Relaxed point defects in InGa3N4 (Cm)

Each is one defect in a periodic cell, named by the atoms that it adds and removes. Nearby atoms may have rearranged, and its site needn't be the most stable one. Unless it was free, the lattice is the bulk crystal's, which may come from another functional.

Co in place of one Ga atom (CoGa26In9N36, atomic moments summing to 3.7 μB), loosely relaxed in r2SCAN:
72
Lattice="0 -9.7984 0 9.4126 0 5.0259 -8.6812 -4.8992 5.0246" pbc="T T T"
N 1.875 -3.272 1
N -1.524 -9.799 1.464
N -1.525 -6.532 1.462
N -1.525 -3.27 1.463
Ga -1.358 -11.434 2.528
Co 4.694 -9.796 2.518
Ga -1.36 -8.164 2.53
Ga 4.674 -6.526 2.536
Ga -1.358 -4.901 2.533
Ga 4.674 -3.273 2.537
Ga -4.607 -11.434 2.912
Ga 1.412 -9.803 2.9
Ga -4.609 -8.17 2.913
Ga 1.425 -6.536 2.917
Ga -4.607 -4.903 2.916
Ga 1.425 -3.273 2.917
N -5.615 -13.068 3.477
N 0.413 -11.438 3.474
N -5.618 -9.803 3.476
N 6.458 -9.801 3.474
N 0.412 -8.169 3.475
N -5.617 -6.537 3.476
N 6.446 -6.535 3.478
N 0.413 -4.905 3.478
N 6.446 -3.272 3.478
N -2.857 -11.433 3.728
N 3.181 -9.807 3.678
N -2.859 -8.162 3.73
N 3.174 -6.533 3.733
N -2.858 -4.901 3.731
N 3.174 -3.272 3.733
In -2.658 -13.065 5.025
In -2.649 -9.798 5.019
In 3.389 -8.182 5.002
In -2.664 -6.53 5.031
In 3.38 -4.902 5.028
In 3.39 -1.625 5.004
Ga -5.856 -13.072 5.483
Ga 0.177 -11.435 5.477
Ga -5.856 -9.803 5.48
Ga 6.21 -9.802 5.473
Ga 0.175 -8.171 5.477
Ga -5.861 -6.534 5.482
Ga 6.207 -6.537 5.481
Ga 0.172 -4.904 5.482
Ga 6.207 -3.272 5.481
N -6.804 -11.437 6.025
N -0.774 -9.803 6.023
N 5.255 -8.172 6.021
N -0.779 -6.54 6.018
N -6.817 -4.903 6.01
N 5.257 -4.904 6.025
N -0.777 -3.268 6.019
N 5.257 -1.636 6.02
N -4.175 -13.058 6.505
N 1.864 -11.431 6.478
N -4.175 -9.799 6.486
N 1.862 -8.17 6.476
N -4.187 -6.537 6.512
N 1.852 -4.901 6.49
Ga 2.027 -6.537 7.549
Ga 2.028 -13.063 7.551
Ga 2.025 -9.8 7.55
Ga -1.222 -13.065 7.936
Ga -1.224 -9.803 7.941
Ga -1.225 -6.537 7.936
N 0.529 -13.058 8.749
N 0.528 -6.541 8.747
N 0.529 -9.8 8.751
In 0.733 -11.431 10.047
In 0.731 -8.167 10.046
In 0.723 -4.9 10.033

Co in place of one Ga atom (CoGa26In9N36, charge +2), loosely relaxed in r2SCAN:
72
Lattice="0 -9.7984 0 9.4126 0 5.0259 -8.6812 -4.8992 5.0246" pbc="T T T"
In 0.008 -6.526 0.005
In 0.006 -3.25 0.005
N 1.844 -9.789 0.987
N -1.543 -9.789 1.467
N -1.514 -6.524 1.475
N -1.515 -3.255 1.476
Ga -1.356 -11.425 2.537
Co 4.669 -9.782 2.528
Ga -1.36 -8.151 2.538
Ga -1.348 -4.89 2.536
Ga 4.687 -6.502 2.582
Ga 4.689 -3.276 2.584
Ga -4.61 -11.421 2.936
Ga 1.4 -9.792 2.879
Ga -4.609 -8.161 2.938
Ga 1.426 -6.523 2.921
Ga -4.607 -4.893 2.918
Ga 1.426 -3.265 2.922
N 6.338 -9.798 3.415
N -5.615 -13.06 3.491
N 0.437 -11.415 3.483
N -5.612 -9.792 3.488
N 0.437 -8.17 3.483
N -5.616 -6.522 3.495
N 6.448 -6.519 3.49
N 0.422 -4.894 3.482
N 6.45 -3.268 3.489
N 3.298 -9.789 3.63
N 3.177 -6.527 3.736
N -2.858 -4.891 3.735
N 3.178 -3.251 3.737
N -2.857 -11.428 3.754
N -2.858 -8.151 3.756
In -2.631 -9.789 5.035
In 9.382 -9.786 5.011
In 3.402 -8.136 5.035
In -2.637 -6.508 5.023
In 3.385 -4.888 5.038
In -2.636 -3.268 5.018
In 3.401 -1.64 5.034
Ga -5.89 -13.078 5.47
Ga 0.182 -11.417 5.484
Ga -5.851 -9.791 5.482
Ga 6.174 -9.79 5.521
Ga 0.182 -8.169 5.485
Ga -5.891 -6.503 5.474
Ga 6.216 -6.521 5.5
Ga 0.182 -4.895 5.484
Ga 6.216 -3.264 5.499
N -0.773 -13.055 6.017
N -6.78 -11.435 6.034
N 5.256 -11.43 6.038
N -0.763 -9.794 6.037
N 5.255 -8.151 6.041
N -6.783 -8.146 6.033
N -0.771 -6.532 6.018
N 5.26 -4.892 6.032
N 1.871 -11.413 6.478
N -4.169 -9.787 6.498
N 1.87 -8.166 6.48
N 1.859 -4.891 6.495
N -4.166 -13.162 6.569
N -4.165 -6.412 6.58
Ga 2.022 -13.058 7.555
Ga 2.036 -9.79 7.567
Ga 2.02 -6.522 7.556
Ga -1.233 -13.022 7.916
Ga -1.235 -6.562 7.917
Ga -1.203 -9.794 7.951
N 0.503 -13.052 8.744
N 0.503 -6.521 8.746
N 0.544 -9.787 8.767

Co in place of one Ga atom (CoGa26In9N36, charge -2, atomic moments summing to 2.1 μB), loosely relaxed in r2SCAN:
72
Lattice="0 -9.7984 0 9.4126 0 5.0259 -8.6812 -4.8992 5.0246" pbc="T T T"
In 0.003 -6.526 0.005
In 0.003 -3.262 0.004
N -1.526 -9.797 1.463
N -1.535 -6.535 1.458
N -1.534 -3.26 1.458
Ga -1.354 -11.432 2.529
Ga 4.682 -9.797 2.53
Ga -1.353 -8.163 2.528
Ga 4.676 -6.53 2.531
Ga -1.341 -4.899 2.526
Ga 4.676 -3.264 2.532
Ga -4.604 -11.438 2.921
Ga 1.425 -9.803 2.915
Ga -4.604 -8.167 2.919
Ga 1.416 -6.522 2.908
Ga -4.606 -4.903 2.914
Ga 1.417 -3.283 2.909
N 0.421 -4.903 3.407
N -5.609 -13.067 3.482
N 0.416 -11.435 3.474
N -5.614 -9.803 3.476
N 6.448 -9.802 3.483
N 0.416 -8.172 3.475
N -5.609 -6.54 3.482
N 6.438 -6.53 3.485
N 6.439 -3.274 3.486
N -2.853 -11.426 3.729
N 3.178 -9.794 3.727
N -2.853 -8.16 3.728
N 3.173 -6.526 3.724
N -2.853 -4.894 3.72
N 3.174 -3.262 3.724
In 3.376 -11.43 5.023
In -2.64 -9.793 5.024
In 3.377 -8.158 5.021
In -2.618 -6.521 5.029
In 3.344 -4.894 5.035
In -2.621 -3.266 5.028
Ga -5.845 -13.071 5.477
Ga 0.169 -11.446 5.489
Ga -5.852 -9.803 5.478
Ga 6.207 -9.803 5.478
Ga 0.171 -8.159 5.49
Ga -5.845 -6.535 5.477
Ga 6.199 -6.533 5.479
Co 0.189 -4.902 5.459
Ga 6.2 -3.273 5.48
N -0.781 -13.036 6.041
N -6.793 -11.442 6.011
N -0.771 -9.802 6.03
N -6.793 -8.165 6.012
N 5.254 -8.172 6.025
N -0.779 -6.569 6.043
N -6.8 -4.905 6.023
N 5.249 -4.904 6.02
N 5.254 -1.637 6.026
N -4.171 -13.063 6.489
N 1.859 -11.426 6.494
N -4.173 -9.795 6.487
N 1.861 -8.166 6.495
N -4.17 -6.529 6.489
N 1.878 -4.897 6.526
Ga 2.022 -13.072 7.554
Ga 2.026 -9.797 7.555
Ga 2.023 -6.521 7.552
Ga -1.22 -13.063 7.928
Ga -1.227 -9.802 7.943
Ga -1.219 -6.538 7.93
N 0.525 -13.052 8.763
N 0.527 -9.793 8.756
N 0.526 -6.534 8.763
In 0.735 -14.691 10.044

Co in place of one Ga atom (CoGa26In9N36, charge -1, atomic moments summing to 2.8 μB), loosely relaxed in r2SCAN:
72
Lattice="0 -9.7984 0 9.4126 0 5.0259 -8.6812 -4.8992 5.0246" pbc="T T T"
In 0.003 -6.529 0.004
In 0.004 -3.266 0.003
N -1.523 -9.797 1.462
N -1.533 -6.536 1.457
N -1.532 -3.26 1.457
Ga -1.354 -11.431 2.529
Ga 4.681 -9.797 2.53
Ga -1.354 -8.163 2.529
Ga 4.676 -6.531 2.531
Ga -1.343 -4.898 2.527
Ga 4.677 -3.264 2.532
Ga -4.603 -11.437 2.921
Ga 1.426 -9.801 2.916
Ga -4.603 -8.165 2.92
Ga 1.416 -6.52 2.91
Ga -4.608 -4.902 2.914
Ga 1.417 -3.282 2.91
N 0.42 -4.901 3.405
N -5.609 -13.064 3.482
N 0.417 -11.432 3.474
N -5.614 -9.801 3.477
N 6.447 -9.8 3.483
N 0.418 -8.169 3.474
N -5.61 -6.539 3.482
N 6.439 -6.529 3.487
N 6.44 -3.274 3.487
N -2.852 -11.429 3.728
N 3.179 -9.797 3.729
N -2.852 -8.164 3.728
N 3.174 -6.529 3.723
N -2.855 -4.898 3.72
N 3.175 -3.265 3.723
In -2.638 -9.795 5.022
In 3.376 -8.158 5.02
In -2.619 -6.523 5.026
In 3.342 -4.897 5.033
In -2.62 -3.27 5.026
In 3.376 -1.635 5.02
Ga -5.845 -13.069 5.478
Ga 0.17 -11.444 5.49
Ga -5.852 -9.801 5.48
Ga 6.207 -9.801 5.48
Ga 0.17 -8.157 5.49
Ga -5.844 -6.534 5.477
Ga 6.199 -6.531 5.482
Co 0.183 -4.901 5.463
Ga 6.2 -3.272 5.482
N -0.783 -13.032 6.043
N -6.795 -11.44 6.012
N -0.771 -9.801 6.03
N -6.794 -8.163 6.012
N 5.253 -8.17 6.025
N -0.783 -6.57 6.043
N -6.801 -4.902 6.023
N 5.247 -4.901 6.02
N 5.253 -1.634 6.025
N -4.169 -13.064 6.487
N 1.861 -11.427 6.493
N -4.17 -9.797 6.485
N 1.861 -8.167 6.493
N -4.169 -6.53 6.487
N 1.881 -4.897 6.526
Ga 2.02 -13.072 7.554
Ga 2.026 -9.797 7.555
Ga 2.021 -6.521 7.552
Ga -1.22 -13.062 7.931
Ga -1.226 -9.801 7.943
Ga -1.22 -6.538 7.931
N 0.526 -13.056 8.764
N 0.528 -9.797 8.757
N 0.527 -6.537 8.764
In 0.736 -4.896 10.042

Co in place of one Ga atom (CoGa26In9N36, charge +1, atomic moments summing to 4.5 μB), loosely relaxed in r2SCAN:
72
Lattice="0 -9.7984 0 9.4126 0 5.0259 -8.6812 -4.8992 5.0246" pbc="T T T"
N -1.527 -9.799 1.466
N -1.522 -6.534 1.464
N -1.522 -3.267 1.464
Ga -1.356 -11.436 2.53
Co 4.705 -9.801 2.527
Ga -1.357 -8.162 2.53
Ga 4.677 -6.521 2.542
Ga -1.356 -4.901 2.528
Ga 4.679 -3.281 2.543
Ga -4.613 -11.435 2.92
Ga 1.405 -9.803 2.896
Ga -4.614 -8.172 2.919
Ga 1.421 -6.534 2.912
Ga -4.611 -4.904 2.911
Ga 1.421 -3.273 2.912
N -5.618 -13.07 3.479
N 0.422 -11.433 3.477
N -5.619 -9.804 3.477
N 6.416 -9.802 3.467
N 0.423 -8.173 3.478
N -5.618 -6.537 3.479
N 6.442 -6.535 3.477
N 0.414 -4.904 3.476
N 6.443 -3.273 3.477
N -2.859 -11.436 3.732
N 3.224 -9.8 3.665
N -2.861 -8.163 3.731
N 3.174 -6.537 3.724
N -2.862 -4.901 3.727
N 3.174 -3.261 3.723
In -2.643 -9.798 5.018
In 3.39 -8.16 5.018
In -2.647 -6.529 5.013
In 3.381 -4.899 5.021
In -2.647 -3.271 5.014
In 3.392 -1.639 5.019
Ga -5.874 -13.074 5.473
Ga 0.176 -11.433 5.48
Ga -5.857 -9.803 5.476
Ga 6.201 -9.802 5.506
Ga 0.176 -8.174 5.48
Ga -5.875 -6.531 5.473
Ga 6.209 -6.535 5.485
Ga 0.175 -4.904 5.479
Ga 6.21 -3.274 5.485
N -6.8 -11.439 6.024
N -0.773 -9.804 6.024
N -6.8 -8.167 6.023
N 5.254 -8.169 6.024
N -0.78 -6.539 6.02
N -6.818 -4.903 6.017
N 5.255 -4.904 6.022
N -0.779 -3.27 6.019
N 5.256 -1.638 6.024
N -4.179 -13.098 6.516
N 1.864 -11.429 6.476
N -4.174 -9.799 6.483
N 1.862 -8.173 6.477
N -4.179 -6.499 6.519
N 1.856 -4.901 6.483
Ga 2.025 -13.067 7.549
Ga 2.024 -6.534 7.549
Ga 2.027 -9.8 7.555
Ga -1.223 -13.048 7.929
Ga -1.22 -9.804 7.939
Ga -1.223 -6.558 7.93
N 0.52 -13.063 8.745
N 0.52 -6.535 8.746
N 0.529 -9.8 8.752
In 0.733 -11.433 10.045
In 0.732 -8.167 10.045
In 0.721 -4.899 10.036
